Relaxed structures: amorphous Si55Y40B5 oxide

A learned potential made each cell by melting and quenching, and DFT then relaxed it at 0 K.

A cell of the glass, with its volume free (B2O64Si20Y14), relaxed in r2SCAN+rVV10:
100
Lattice="11.0775 0 0 0 11.0775 0 0 0 11.0775" pbc="T T T"
O 7.068 10.889 0.022
Si 7.42 7.419 0.058
O 4.475 9.885 0.13
O 1.363 7.025 0.165
O 3.15 3.18 0.272
Si 3.01 10.709 0.416
O 3.479 5.571 0.461
Y 10.662 9.139 0.54
O 7.383 2.313 0.775
O 1.751 9.771 0.851
Si 5.938 10.046 0.867
O 6.543 8.519 1.024
Y 8.661 4.171 1.13
O 7.347 6.146 1.05
Si 2.052 5.976 1.159
O 1.28 4.57 1.319
O 1.046 2.003 1.535
Si 2.137 3.184 1.625
O 3.236 0.484 1.763
O 9.633 2.214 2.2
O 8.917 9.813 2.23
O 5.909 10.812 2.279
Y 8.023 0.762 2.388
O 2.152 6.706 2.557
O 0.027 8.764 2.79
Si 0.026 2.067 2.859
O 3.116 3.199 2.902
O 4.761 6.3 3.024
O 9.069 4.851 3.087
Y 6.561 7.295 3.083
Y 4.55 1.426 3.244
Y 1.796 10.105 3.183
O 8.874 7.412 3.399
Si 9.605 8.901 3.405
O 0.224 0.613 3.624
O 6.655 2.064 3.614
Si 3.369 6.769 3.609
O 0.537 3.275 3.763
O 3.406 8.404 3.871
Si 8.854 5.918 4.227
O 3.743 10.804 4.405
O 5.849 8.994 4.709
O 7.325 5.981 4.804
O 8.473 0.773 4.893
O 2.957 5.977 4.934
Si 4.265 9.373 4.92
O 9.322 9.448 4.9
Si 7.308 1.896 5.097
Y 2.182 3.724 5.057
O 4.026 2.391 5.252
O 1.117 9.619 5.255
O 10.01 5.984 5.363
Y 10.588 0.196 5.768
O 7.637 3.225 5.85
O 6.146 0.943 5.944
Y 7.4 9.923 6.111
O 0.632 2.158 6.294
B 0.622 8.859 6.256
O 0.863 7.457 6.418
O 3.745 8.998 6.415
Si 4.809 1.779 6.529
Si 10.957 6.123 6.64
Y 6.426 4.738 6.749
O 0.921 4.89 6.772
Y 3.244 6.9 6.953
O 3.273 4.625 7.056
O 10.934 9.481 7.17
O 7.808 7.986 7.288
O 3.88 0.802 7.439
O 5.403 6.755 7.426
O 5.279 2.936 7.54
Si 0.112 2.622 7.744
O 8.728 10.728 7.678
O 9.979 3.663 7.93
O 10.062 6.263 8.02
Si 6.419 7.812 8.134
O 5.916 9.375 8.07
Si 2.124 4.606 8.188
O 7.744 5.051 8.319
O 10.643 1.226 8.386
Y 3.916 9.981 8.513
O 1.446 3.157 8.609
Y 9.484 8.604 8.621
Si 9.271 4.895 8.745
O 1.618 6.036 8.81
Si 9.309 0.488 8.962
O 2.91 8.115 9.031
Y 3.738 2.195 9.218
O 3.426 4.45 9.438
O 8.197 1.546 9.477
O 0.327 8.384 9.574
Si 1.589 7.434 9.67
O 6.635 7.408 9.705
O 2.835 0.297 10.024
O 5.518 1.602 10.073
O 9.755 10.478 10.061
O 9.525 4.789 10.318
Si 6.998 1.398 10.572
B 3.385 4.443 10.788
O 8.914 7.941 10.806

A cell of the glass, with its volume free (B2O62Si19Y14), relaxed in r2SCAN+rVV10:
97
Lattice="10.7975 0 0 0 10.7975 0 0 0 10.7975" pbc="T T T"
Si 7.565 1.718 0.188
O 4.772 5.296 0.151
Si 1.243 1.759 0.475
O 6.048 1.564 0.596
Si 8.906 5.357 0.625
Si 6.107 6.085 0.582
O 7.332 5.006 0.661
O 8.956 7.001 0.702
Y 3.198 9.937 0.788
O 3.932 7.831 1.172
O 1.603 5.506 1.442
O 8.489 2.146 1.498
O 2.095 0.861 1.569
O 0.344 2.532 1.625
O 8.243 9.251 1.775
O 9.657 4.591 1.856
O 0.027 8.206 1.927
O 6.155 6.947 2.011
O 3.292 3.47 2.053
Si 9.202 7.992 2.058
Si 9.699 2.96 2.195
Si 4.939 8.045 2.384
O 5.236 9.66 2.4
Si 2.414 4.839 2.621
O 5.579 3.491 2.776
O 2.34 9.117 2.942
B 4.267 3.21 3.062
Si 0.921 8.437 3.28
O 3.57 5.631 3.364
O 8.885 7.138 3.399
O 7.833 4.801 3.548
O 1.344 4.29 3.748
Y 7.172 10.694 3.71
Y 1.524 2.098 3.786
O 9.919 2.828 3.785
Si 6.74 3.708 3.958
O 4.744 7.753 3.981
O 10.789 9.555 4.046
O 3.784 2.579 4.148
Y 10.142 5.327 4.059
O 1.001 7.072 4.164
Y 6.712 6.585 4.285
O 7.273 2.252 4.42
Y 3.887 9.922 4.418
O 5.516 0.364 4.867
O 8.939 0.128 5.15
O 7.049 8.786 5.103
O 2.416 0.517 5.178
O 5.944 4.471 5.183
Y 3.023 6.581 5.24
Si 10.034 9.778 5.441
Y 5.228 2.254 5.913
O 0.622 1.939 6
Y 9.149 2.17 6.081
O 9.24 4.567 6.058
O 3.202 8.787 6.124
O 9.402 8.493 6.186
O 7.603 6.686 6.369
Si 1.443 0.622 6.472
O 3.001 4.727 6.496
Si 7.788 8.378 6.488
O 0.403 10.135 6.519
O 4.724 7.276 7.038
Si 8.49 5.522 7.101
O 1.626 6.827 7.137
B 4.107 8.5 7.121
O 7.174 2.398 7.173
O 4.445 1.223 7.523
Si 2.122 5.357 7.681
O 2.121 0.216 7.924
O 9.511 6.334 8.046
O 7.401 8.829 7.955
O 9.627 1.217 8.051
O 7.412 4.814 8.105
O 0.766 4.601 8.248
O 4.281 9.398 8.157
Si 3.729 0.15 8.423
Y 0.972 8.643 8.36
Si 6.946 3.251 8.494
Y 5.255 5.832 8.57
O 5.392 3.558 8.837
O 3.123 5.598 8.956
Si 10.583 5.609 9.058
O 9.924 9.574 9.271
Si 9.769 0.415 9.402
O 0.553 6.84 9.71
O 7.774 2.811 9.799
O 3.879 0.5 9.99
Y 7.962 8.824 10.047
O 9.665 4.804 10.12
O 6.41 7.11 10.131
O 2.241 8.81 10.067
O 8.303 0.377 10.312
O 0.15 0.919 10.407
O 2.168 2.719 10.411
Y 4.281 2.819 10.677
Y 2.516 6.681 10.771

A cell of the glass, with its volume free (BO64Si20Y15), relaxed in r2SCAN+rVV10:
100
Lattice="11.1907 0 0 0 11.1907 0 0 0 11.1907" pbc="T T T"
Si 0.306 3.889 0.054
O 7.713 5.332 0.085
O 4.889 5.459 0.128
O 5.963 0.713 0.186
O 10.612 5.018 0.712
Y 7.375 7.704 0.741
O 1.653 3.715 0.927
O 9.543 7.494 0.931
Si 2.775 2.594 1.09
O 5.192 8.299 1.163
O 2.174 1.105 1.252
Y 8.175 0.191 1.415
O 0.474 8.526 1.374
Y 6.465 4.376 1.74
B 10.488 7.885 1.75
O 3.217 9.89 1.793
O 10.16 11.056 1.789
O 7.716 2.527 2.023
Y 0.938 10.756 2.308
Si 4.329 8.897 2.413
O 3.601 2.962 2.463
O 7.236 6.268 2.533
O 7.694 8.99 2.702
O 10.341 7.655 3.13
O 3.792 7.699 3.385
O 5.273 9.763 3.45
O 7.344 0.228 3.619
Si 6.846 9.906 3.731
Si 2.931 3.602 3.806
O 3.489 5.116 3.764
O 1.323 3.422 3.948
O 6.503 4.016 3.99
O 1.469 6.666 3.993
Y 8.241 7.215 4.008
O 0.675 0.848 4.053
Y 7.995 2.278 4.098
Si 3.061 6.582 4.272
Si 0.322 7.731 4.295
O 0.875 9.225 4.412
Si 0.416 2.302 4.742
O 10.046 2.751 4.863
O 3.484 2.839 5.111
O 7.299 9.229 5.195
Si 6.643 4.57 5.503
O 10.593 7.072 5.504
O 7.246 6.081 5.692
O 9.644 10.458 5.686
O 3.338 6.656 5.868
Y 0.511 10.768 5.963
O 7.698 3.498 6.131
O 0.87 1.88 6.279
O 5.239 4.417 6.307
Si 8.239 10.08 6.298
O 5.35 1.748 6.377
Si 4.378 3.049 6.419
O 7.454 0.287 6.65
O 0.316 4.638 6.697
Si 11.109 6.209 6.862
Y 9.541 3.696 7.168
Si 6.012 0.629 7.305
O 5.094 10.495 7.342
O 1.208 7.024 7.393
Si 2.846 7.031 7.388
O 3.241 8.619 7.532
O 8.281 9.112 7.58
O 9.735 6.146 7.732
O 3.541 3.13 7.795
Y 7.334 7.021 7.842
O 0.591 10.213 8.047
Y 1.374 2.863 8.163
Si 4.541 9.281 8.263
O 10.304 2.107 8.469
O 5.582 8.077 8.538
O 3.472 6.13 8.582
O 6.197 1.234 8.786
O 6.373 5.21 8.858
O 8.767 4.151 9.228
O 1.865 1.027 9.362
Si 0.896 10.944 9.427
Y 4.398 4.267 9.627
Y 9.213 9.356 9.603
O 0.678 4.307 9.697
O 8.212 7.407 9.749
O 4.116 9.736 9.747
Si 7.381 4.526 9.927
O 10.541 0.091 10.012
Si 9.945 1.635 9.971
O 11.019 8.078 9.993
Y 9.94 6.068 10.199
O 8.356 1.352 10.344
Si 6.717 1.572 10.277
O 6.474 3.199 10.429
Y 4.247 7.378 10.521
O 1.485 10.009 10.675
O 3.763 2.528 10.994
O 2.237 7.421 10.986
Si 1.043 8.436 10.984
O 10.675 2.457 11.134
Y 3.739 0.091 11.184
O 7.909 9.754 11.162

A cell of the glass, with its volume free (B2O64Si20Y14), relaxed in r2SCAN+rVV10:
100
Lattice="10.8951 0 0 0 10.8951 0 0 0 10.8951" pbc="T T T"
O 3.108 3.225 0.22
O 2.921 6.184 0.198
O 9.656 1.294 0.31
Y 5.337 3.564 0.4
Si 1.492 6.889 0.407
O 5.103 0.665 0.625
Si 2.033 9.858 0.644
Si 8.266 1.905 0.802
O 8.006 8.33 0.799
O 1.674 8.325 1.105
O 0.61 5.998 1.429
O 8.604 5.869 1.588
O 7.553 0.703 1.694
O 8.505 3.19 1.779
Y 2.103 4.282 1.824
O 5.976 6.813 1.799
Si 7.543 7.185 1.821
O 2.298 10.872 1.839
Y 0.261 0.702 1.941
Si 5.98 0.588 2.014
O 0.844 2.667 2.364
O 4.296 4.06 2.527
Si 8.546 4.564 2.599
O 5.589 1.956 2.769
O 5.633 10.162 2.854
Y 10.284 6.996 3.147
O 8.037 7.54 3.336
O 3.4 8.821 3.357
O 0.59 9.166 3.419
O 7.261 4.747 3.56
Si 4.727 3.005 3.66
O 9.79 4.635 3.678
O 9.941 0.849 3.898
O 1.866 4.512 4.05
O 1.63 6.943 3.992
Si 1.963 8.545 4.047
Si 4.682 9.574 4.003
Y 6.049 6.578 4.278
B 8.649 0.736 4.416
O 3.483 2.259 4.397
Y 0.437 2.893 4.52
O 7.823 1.739 4.613
O 4.008 6.063 4.631
O 1.453 0.743 4.799
Si 2.477 5.777 4.796
O 8.436 10.288 4.895
O 5.604 3.497 4.955
O 4.132 10.751 5
O 5.441 8.621 5.051
Si 2.966 0.994 5.249
O 10.202 7.714 5.212
Y 8.065 3.73 5.448
Y 10.82 10.104 5.367
O 2.005 8.884 5.656
O 9.845 2.693 6.266
O 1.59 3.124 6.352
O 6.105 5.644 6.381
Si 9.313 7.162 6.421
Si 8.066 9.798 6.442
Si 5.464 4.163 6.45
O 2.067 5.739 6.467
O 8.778 5.658 6.495
O 7.972 8.145 6.509
O 3.013 0.863 6.893
O 3.981 4.022 6.915
O 6.755 10.536 6.997
Si 2.398 4.205 7.136
Y 4.768 9.57 7.114
O 9.479 10.13 7.165
O 6.638 3.388 7.31
B 9.94 1.983 7.414
O 0.258 1.279 7.725
O 10.399 7.37 7.684
Y 1.843 7.871 7.704
Si 1.773 0.696 7.984
O 1.444 10.013 8.088
O 8.93 1.743 8.282
O 3.885 7.959 8.291
Y 7.272 5.647 8.497
Y 6.694 1.43 8.64
O 2.312 4.053 8.752
O 4.973 10.829 8.93
O 6.879 7.69 9.208
O 2.311 1.449 9.303
O 4.721 2.667 9.293
Si 10.029 7.167 9.299
Y 9.935 10.773 9.373
O 9.162 5.868 9.493
Si 3.131 2.839 9.555
O 9.316 8.567 9.692
O 7.739 10.443 9.737
O 0.728 7.132 9.824
O 5.772 5.262 10.057
Si 7.546 8.866 10.178
Y 4.83 7.166 10.421
Si 4.815 10.351 10.451
O 7.182 2.426 10.606
O 3.37 9.626 10.625
O 5.846 9.157 10.822
O 0.669 10.384 10.841

A cell of the glass, with its volume free (B2O62Si19Y14), relaxed in r2SCAN+rVV10:
97
Lattice="10.9613 0 0 0 10.9613 0 0 0 10.9613" pbc="T T T"
O 4.208 8.789 0.106
O 3.696 4.41 0.193
O 9.459 7.171 0.202
O 0.99 8.329 0.21
O 10.947 0.142 0.306
O 8.403 3.72 0.433
Y 4.909 6.709 0.358
Y 5.926 10.119 0.42
Si 6.738 3.84 0.598
O 0.646 5.753 0.643
O 4.018 0.806 0.702
O 6.815 7.94 0.659
Si 0.747 1.498 0.757
O 8.348 10.656 0.916
O 10.617 2.582 1.177
O 6.187 2.519 1.303
O 6.541 5.28 1.302
Si 9.329 3.339 1.716
Si 3.238 4.375 1.74
O 1.796 1.216 1.95
Y 8.099 6.839 1.978
Si 3.405 1.396 2.086
O 1.679 4.128 2.234
Si 0.527 5.245 2.162
O 9.9 4.778 2.337
O 3.699 5.827 2.276
O 3.841 2.97 2.381
O 6.366 10.297 2.644
O 8.496 2.635 2.873
O 9.852 8.198 2.934
Y 8.794 10.236 3.09
O 0.835 6.41 3.213
O 4.067 0.715 3.388
Y 6.132 1.855 3.355
O 10.59 0.223 3.489
O 4.481 8.456 3.488
O 1.712 8.715 3.488
O 7.2 8.034 3.638
Si 0.332 7.925 3.672
Si 5.945 9.074 3.673
Y 3.35 6.653 4.298
Y 3.029 10.061 4.509
B 0.244 0.632 4.613
O 7.613 0.888 4.669
O 5.168 5.649 4.719
O 6.55 3.323 4.904
Y 8.966 3.331 4.946
O 10.901 4.385 5.001
O 7.918 5.453 5.005
O 1.395 0.216 5.145
O 5.827 9.888 5.132
O 10.896 7.838 5.248
O 10.493 1.611 5.385
Si 6.39 4.871 5.354
O 8.407 9.614 5.4
Y 8.721 7.503 5.692
Si 7.213 10.649 5.676
B 0.601 5.183 5.821
O 1.81 5.815 5.797
O 2.963 8.464 6.092
Si 10.319 1.522 7.009
O 6.267 4.875 7.04
O 10.776 5.629 7.014
O 4.839 7.097 7.09
O 6.832 0.166 7.175
O 9.176 2.68 7.151
Y 1.046 7.644 7.188
O 9.772 0.053 7.375
O 7.398 7.223 7.398
Si 3.893 8.344 7.435
O 9.757 8.312 7.636
Si 6.097 6.331 7.767
O 4.59 9.78 7.756
O 0.692 1.768 7.87
Si 10.238 9.736 8.236
O 0.876 9.653 8.404
Si 5.922 10.522 8.382
O 2.983 2.977 8.53
Si 10.559 5.285 8.595
O 2.879 7.948 8.627
Si 1.467 2.738 8.907
Y 8.188 3.164 9.045
O 9.014 5.202 8.975
O 0.445 4.001 9.075
O 0.275 6.64 9.256
O 6.722 9.48 9.309
O 5.467 0.708 9.409
O 6.017 6.411 9.377
Y 8.01 7.722 9.522
O 9.453 9.738 9.682
O 9.021 1.398 9.886
O 6.275 3.674 9.996
Y 4.357 2.506 10.113
Y 2.366 9.488 10.171
O 1.591 2.008 10.41
Si 9.375 0.073 10.702
Si 0.088 7.072 10.857

A cell of the glass, with its volume free (B2O62Si19Y14), relaxed in r2SCAN+rVV10:
97
Lattice="11.0814 0 0 0 11.0814 0 0 0 11.0814" pbc="T T T"
Si 5.21 1.118 0.129
O 0.834 4.439 0.102
O 3.766 4.451 0.079
O 2.331 2.275 0.218
O 9.339 4.223 0.343
Si 7.88 4.961 0.32
Si 4.016 6.068 0.282
O 4.118 10.995 0.278
O 6.715 0.753 0.529
Y 0.162 0.208 0.994
Si 3.359 3.218 1.117
Si 10.684 4.826 1.12
Y 7.997 9.945 1.142
O 4.751 2.308 1.211
O 10.611 6.4 1.219
O 1.969 9.828 1.417
O 9.303 1.157 1.682
Si 3.484 10.334 1.678
O 7.55 5.472 1.809
O 4.332 6.501 1.771
Y 0.765 7.966 1.91
O 10.187 9.533 1.88
O 4.479 9.288 2.316
O 2.836 3.603 2.538
O 10.795 4.019 2.523
O 3.366 0.567 2.711
O 2.206 6.442 2.839
B 3.557 6.635 2.911
O 7.567 8.902 2.943
O 0.769 1.05 3.088
O 5.524 4.357 3.149
Si 7.12 4.726 3.199
Y 5.69 2.143 3.327
O 7.754 3.2 3.261
Y 9.747 2.12 3.634
Si 2.17 0.725 3.829
Y 1.383 4.569 3.893
O 0.094 7.926 3.935
Y 5.714 8.737 3.961
O 4.232 6.923 4.059
Y 9.447 9.369 4.093
O 8.448 0.42 4.222
O 5.831 0.071 4.289
O 7.247 5.66 4.509
O 2.657 1.896 4.844
O 2.234 10.458 4.762
Si 7.198 0.019 5.16
Y 5.181 5.317 5.215
O 5.131 2.906 5.294
O 0.012 3.265 5.267
Si 0.189 7.415 5.484
O 7.442 9.521 5.503
O 10.803 10.552 5.473
O 2.98 4.322 5.569
O 0.724 5.916 5.608
Si 3.607 2.809 5.785
Si 1.16 10.058 5.93
O 9.742 7.725 5.974
O 9.034 2.488 6.095
O 1.228 8.451 6.234
B 10.179 3.287 6.318
O 5.67 7.505 6.26
O 7.066 0.894 6.511
Y 7.908 8.087 6.998
Si 8 1.977 7.271
Y 1.357 4.451 7.275
O 3.512 2.482 7.35
O 1.752 10.646 7.43
O 10.363 3.93 7.468
O 4.949 5.413 7.612
Si 5.116 7.028 7.708
O 7.149 3.127 7.97
O 3.854 7.789 8.372
O 7.969 9.659 8.386
O 10.494 10.026 8.355
O 8.801 1.157 8.486
O 1.879 6.011 8.515
O 6.467 7.374 8.618
Si 0.957 10.018 8.77
Si 9.092 10.64 8.907
Y 2.889 1.21 8.969
O 1.556 2.958 9.004
Y 5.552 3.837 9.1
Si 2.475 7.314 9.148
O 1.442 8.549 9.201
O 4.921 1.768 9.749
O 1.336 11.042 9.941
Si 6.663 7.252 10.254
O 7.93 6.234 10.399
Si 1.014 2.988 10.512
O 5.382 6.218 10.492
O 9.253 10.813 10.512
O 2.859 7.013 10.734
O 10.841 2.054 10.775
O 6.977 3.745 10.818
Y 8.642 1.997 10.913
O 6.782 8.59 11.039
